Relaxed surfaces of Cu2InAlSe3S (P1)

Miller indices refer to the conventional cell with roughly a = 5.7 Å, b = 5.7 Å, c = 6.9 Å, alpha = 114.0°, beta = 114.0°, gamma = 90.2°. A slab's termination, or an adsorbate's site, needn't be the most stable one. Unless it was free, the lattice is the bulk crystal's, which may come from another functional.

A (01-1) slab (2 Al, 4 Cu, 2 In, 2 S and 6 Se atoms), relaxed in RPBE with the first 7 atoms held:
16
Lattice="5.7478 0 0 2.8618 6.4214 0 0 0 23.9283" pbc="T T F"
Se 7.156 3.407 10.258
In 5.625 1.357 10.975
Se 4.299 5.734 11.625
Cu 2.845 3.808 12.303
S 4.185 2.019 13.001
Cu 2.847 0.184 13.477
Se 6.955 4.514 14.042
S 4.552 4.566 7.635
Cu 2.88 5.865 8.106
Cu 3.181 3.174 8.7
Se 4.03 0.756 8.9
Al 5.558 5.192 9.558
Al 5.615 2.528 14.796
Se 1.496 0.86 15.475
In 3.215 4.981 15.618
Se 4.437 3.095 16.794

A (01-1) slab with H added as an adsorbate (2 Al, 4 Cu, 1 H, 2 In, 2 S and 6 Se atoms, net moment 1 μB), relaxed in RPBE with the first 10 atoms held:
17
Lattice="5.7478 0 0 2.8618 6.4214 0 0 0 23.9283" pbc="T T F"
S 4.552 4.566 6.385
Cu 2.88 5.865 6.856
Cu 3.181 3.174 7.45
Se 4.03 0.756 7.65
Al 5.558 5.192 8.308
Se 7.156 3.407 9.008
In 5.625 1.357 9.725
Se 4.299 5.734 10.375
Cu 2.845 3.808 11.053
S 4.185 2.019 11.751
Cu 2.848 0.149 12.262
Se 7.012 4.531 12.787
Al 5.691 2.595 13.431
Se 1.446 0.858 14.148
In 2.598 5.35 15.089
H 3.382 2.219 15.295
Se 4.486 3.205 15.521

A (01-1) slab with H added as an adsorbate (2 Al, 4 Cu, 1 H, 2 In, 2 S and 6 Se atoms, net moment 0.8 μB), relaxed in RPBE with the first 10 atoms held:
17
Lattice="5.7478 0 0 2.8618 6.4214 0 0 0 23.9283" pbc="T T F"
S 4.552 4.566 6.385
Cu 2.88 5.865 6.856
Cu 3.181 3.174 7.45
Se 4.03 0.756 7.65
Al 5.558 5.192 8.308
Se 7.156 3.407 9.008
In 5.625 1.357 9.725
Se 4.299 5.734 10.375
Cu 2.845 3.808 11.053
S 4.185 2.019 11.751
Cu 2.876 0.126 12.299
Se 7.04 4.523 12.815
Al 5.62 2.625 13.542
Se 1.405 0.82 14.101
In 2.823 5.164 15.038
Se 4.389 3.127 15.502
H 7.505 5.601 16.332

A (01-1) slab with H added as an adsorbate (2 Al, 4 Cu, 1 H, 2 In, 2 S and 6 Se atoms), relaxed in RPBE with the first 10 atoms held:
17
Lattice="5.7478 0 0 2.8618 6.4214 0 0 0 23.9283" pbc="T T F"
Se 4.437 3.095 5.884
In 3.215 4.981 7.06
Se 1.496 0.86 7.204
Al 5.615 2.528 7.883
Se 6.955 4.514 8.636
Cu 2.847 0.184 9.201
S 4.185 2.019 9.677
Cu 2.845 3.808 10.375
Se 4.299 5.734 11.053
In 5.625 1.357 11.703
Se 7.154 3.423 12.336
Al 5.612 5.243 13.112
Se 4.031 0.843 13.808
Cu 2.959 3.224 14.228
Cu 2.643 5.662 14.79
H 7.599 4.234 15.021
S 4.624 4.624 15.028

A (01-1) slab with H added as an adsorbate (2 Al, 4 Cu, 1 H, 2 In, 2 S and 6 Se atoms, net moment 0.3 μB), relaxed in RPBE with the first 10 atoms held:
17
Lattice="5.7478 0 0 2.8618 6.4214 0 0 0 23.9283" pbc="T T F"
Se 4.437 3.095 5.884
In 3.215 4.981 7.06
Se 1.496 0.86 7.204
Al 5.615 2.528 7.883
Se 6.955 4.514 8.636
Cu 2.847 0.184 9.201
S 4.185 2.019 9.677
Cu 2.845 3.808 10.375
Se 4.299 5.734 11.053
In 5.625 1.357 11.703
Se 7.066 3.499 12.372
Al 5.403 5.307 13.24
Se 4.088 0.719 13.826
H 1.423 0.383 13.922
Cu 3.055 3.129 13.924
Cu 3.118 5.889 14.516
S 4.536 4.267 15.095

A (01-1) slab with H added as an adsorbate (2 Al, 4 Cu, 1 H, 2 In, 2 S and 6 Se atoms, net moment 0.4 μB), relaxed in RPBE with the first 10 atoms held:
17
Lattice="5.7478 0 0 2.8618 6.4214 0 0 0 23.9283" pbc="T T F"
S 4.552 4.566 6.385
Cu 2.88 5.865 6.856
Cu 3.181 3.174 7.45
Se 4.03 0.756 7.65
Al 5.558 5.192 8.308
Se 7.156 3.407 9.008
In 5.625 1.357 9.725
Se 4.299 5.734 10.375
Cu 2.845 3.808 11.053
S 4.185 2.019 11.751
Se 6.89 4.62 12.501
Cu 3.314 0.466 13.399
Al 5.515 2.861 13.513
Se 1.318 1.254 14.524
In 2.757 5.452 14.532
H 6.834 6.397 14.867
Se 4.251 3.554 15.434

A (01-1) slab (2 Al, 4 Cu, 2 In, 2 S and 6 Se atoms), relaxed in RPBE with the first 10 atoms held:
16
Lattice="5.7478 0 0 2.8618 6.4214 0 0 0 23.9283" pbc="T T F"
S 4.552 4.566 6.385
Cu 2.88 5.865 6.856
Cu 3.181 3.174 7.45
Se 4.03 0.756 7.65
Al 5.558 5.192 8.308
Se 7.156 3.407 9.008
In 5.625 1.357 9.725
Se 4.299 5.734 10.375
Cu 2.845 3.808 11.053
S 4.185 2.019 11.751
Cu 2.759 0.249 12.308
Se 6.893 4.518 12.726
Al 5.584 2.555 13.546
Se 1.437 0.879 14.28
In 3.141 5 14.317
Se 4.379 3.141 15.523

A (100) slab (2 Al, 4 Cu, 2 In, 2 S and 6 Se atoms), relaxed in RPBE with the first 6 atoms held:
16
Lattice="5.7527 0 0 -2.8451 6.4008 0 0 0 23.9108" pbc="T T F"
Se 4.159 3.303 10.221
In -0.056 1.258 10.9
Se 1.281 5.63 11.596
Cu 2.921 3.841 12.315
Se 1.443 1.931 12.982
Cu -0.147 6.256 13.529
Se 1.102 4.451 7.508
Cu 2.839 5.816 8.123
Cu 2.331 2.803 8.706
S 1.561 0.599 8.983
Al 0.001 5.105 9.538
S -1.357 4.35 14.024
Al -0.127 2.481 14.803
Se 4.07 0.735 15.471
In 2.396 4.85 15.45
Se 1.135 3.059 16.744

A (100) slab with H added as an adsorbate (2 Al, 4 Cu, 1 H, 2 In, 2 S and 6 Se atoms, net moment 1 μB), relaxed in RPBE with the first 10 atoms held:
17
Lattice="5.7527 0 0 -2.8451 6.4008 0 0 0 23.9108" pbc="T T F"
Se 1.102 4.451 6.258
Cu 2.839 5.816 6.873
Cu 2.331 2.803 7.456
S 1.561 0.599 7.733
Al 0.001 5.105 8.288
Se 4.159 3.303 8.971
In -0.056 1.258 9.65
Se 1.281 5.63 10.346
Cu 2.921 3.841 11.065
Se 1.443 1.931 11.732
Cu -0.107 6.258 12.337
S -1.427 4.409 12.791
Al -0.221 2.568 13.429
Se 4.094 0.773 14.157
In 3.027 5.257 15.022
H 2.034 2.142 15.334
Se 1.005 3.211 15.502

A (100) slab with H added as an adsorbate (2 Al, 4 Cu, 1 H, 2 In, 2 S and 6 Se atoms, net moment 0.8 μB), relaxed in RPBE with the first 10 atoms held:
17
Lattice="5.7527 0 0 -2.8451 6.4008 0 0 0 23.9108" pbc="T T F"
Se 1.102 4.451 6.258
Cu 2.839 5.816 6.873
Cu 2.331 2.803 7.456
S 1.561 0.599 7.733
Al 0.001 5.105 8.288
Se 4.159 3.303 8.971
In -0.056 1.258 9.65
Se 1.281 5.63 10.346
Cu 2.921 3.841 11.065
Se 1.443 1.931 11.732
Cu -0.134 6.242 12.356
S -1.456 4.404 12.826
Al -0.139 2.616 13.551
Se 4.151 0.738 14.098
In 2.783 5.071 14.976
Se 1.148 3.102 15.484
H -1.833 5.487 16.215

A (100) slab with H added as an adsorbate (2 Al, 4 Cu, 1 H, 2 In, 2 S and 6 Se atoms), relaxed in RPBE with the first 10 atoms held:
17
Lattice="5.7527 0 0 -2.8451 6.4008 0 0 0 23.9108" pbc="T T F"
Se 1.135 3.059 5.917
Se 4.07 0.735 7.19
In 2.396 4.85 7.21
Al -0.127 2.481 7.858
S -1.357 4.35 8.637
Cu -0.147 6.256 9.132
Se 1.443 1.931 9.678
Cu 2.921 3.841 10.346
Se 1.281 5.63 11.065
In -0.056 1.258 11.76
Se 4.19 3.334 12.403
Al 0.028 5.084 13.154
S 1.452 0.493 13.72
Cu 2.881 2.298 14.23
Cu 2.291 6.357 14.589
H 4.123 1.257 14.707
Se 1.346 4.212 14.943

A (100) slab with H added as an adsorbate (2 Al, 4 Cu, 1 H, 2 In, 2 S and 6 Se atoms, net moment 1 μB), relaxed in RPBE with the first 10 atoms held:
17
Lattice="5.7527 0 0 -2.8451 6.4008 0 0 0 23.9108" pbc="T T F"
Se 1.102 4.451 6.258
Cu 2.839 5.816 6.873
Cu 2.331 2.803 7.456
S 1.561 0.599 7.733
Al 0.001 5.105 8.288
Se 4.159 3.303 8.971
In -0.056 1.258 9.65
Se 1.281 5.63 10.346
Cu 2.921 3.841 11.065
Se 1.443 1.931 11.732
Cu 3.239 0.427 12.228
H -0.678 5.168 12.802
S -1.55 4.098 12.949
Al -0.017 2.434 13.717
Se 4.165 0.726 14.355
In 2.813 4.996 15.304
Se 1.053 3.03 15.72

A (100) slab with H added as an adsorbate (2 Al, 4 Cu, 1 H, 2 In, 2 S and 6 Se atoms, net moment 0.5 μB), relaxed in RPBE with the first 10 atoms held:
17
Lattice="5.7527 0 0 -2.8451 6.4008 0 0 0 23.9108" pbc="T T F"
Se 1.102 4.451 6.258
Cu 2.839 5.816 6.873
Cu 2.331 2.803 7.456
S 1.561 0.599 7.733
Al 0.001 5.105 8.288
Se 4.159 3.303 8.971
In -0.056 1.258 9.65
Se 1.281 5.63 10.346
Cu 2.921 3.841 11.065
Se 1.443 1.931 11.732
S -1.357 4.494 12.622
Cu 2.279 0.189 13.433
Al -0.041 2.827 13.53
Se 4.211 1.149 14.525
In 2.817 5.332 14.582
H -1.264 6.175 14.959
Se 1.27 3.462 15.443

A (100) slab (2 Al, 4 Cu, 2 In, 2 S and 6 Se atoms), relaxed in RPBE with the first 10 atoms held:
16
Lattice="5.7527 0 0 -2.8451 6.4008 0 0 0 23.9108" pbc="T T F"
Se 1.102 4.451 6.258
Cu 2.839 5.816 6.873
Cu 2.331 2.803 7.456
S 1.561 0.599 7.733
Al 0.001 5.105 8.288
Se 4.159 3.303 8.971
In -0.056 1.258 9.65
Se 1.281 5.63 10.346
Cu 2.921 3.841 11.065
Se 1.443 1.931 11.732
Cu -0.017 6.322 12.389
S -1.324 4.403 12.752
Al -0.106 2.54 13.547
In 2.426 4.904 14.167
Se 4.116 0.8 14.296
Se 1.176 3.118 15.475

A (010) slab (2 Al, 4 Cu, 2 In, 2 S and 6 Se atoms), relaxed in RPBE with the first 10 atoms held:
16
Lattice="5.7478 0 0 2.8456 6.4006 0 0 0 24.1657" pbc="T T F"
Se 3.933 1.856 5.854
In 5.171 3.658 7.152
S 4.143 5.904 7.263
Al 2.752 1.18 7.818
Se 1.469 3.147 8.686
Cu 2.847 5.188 9.054
Se 4.295 0.696 9.696
Cu 5.731 2.575 10.596
Se 4.093 4.392 11.07
In 2.763 0.046 11.769
S 1.358 2.102 12.408
Al 2.79 3.826 13.108
Cu 5.419 1.973 13.849
Se 7.289 5.862 13.773
Cu 5.579 4.553 14.615
Se 3.854 3.145 15.158

A (010) slab with H added as an adsorbate (2 Al, 4 Cu, 1 H, 2 In, 2 S and 6 Se atoms, net moment 1 μB), relaxed in RPBE with the first 10 atoms held:
17
Lattice="5.7478 0 0 2.8456 6.4006 0 0 0 24.1657" pbc="T T F"
Se 3.825 3.134 6.498
Cu 5.556 4.531 7.044
Cu 5.379 1.924 7.786
Se 7.27 5.834 7.887
Al 2.775 3.802 8.562
S 1.323 2.066 9.218
In 2.763 0.046 9.897
Se 4.093 4.392 10.596
Cu 5.731 2.575 11.07
Se 4.295 0.696 11.97
Cu 2.822 5.128 12.634
Se 7.116 3.193 13.039
Al 2.643 1.242 13.717
S 4.124 5.941 14.326
In 5.717 4.071 15.321
H 5.019 0.896 15.49
Se 3.888 1.823 15.792
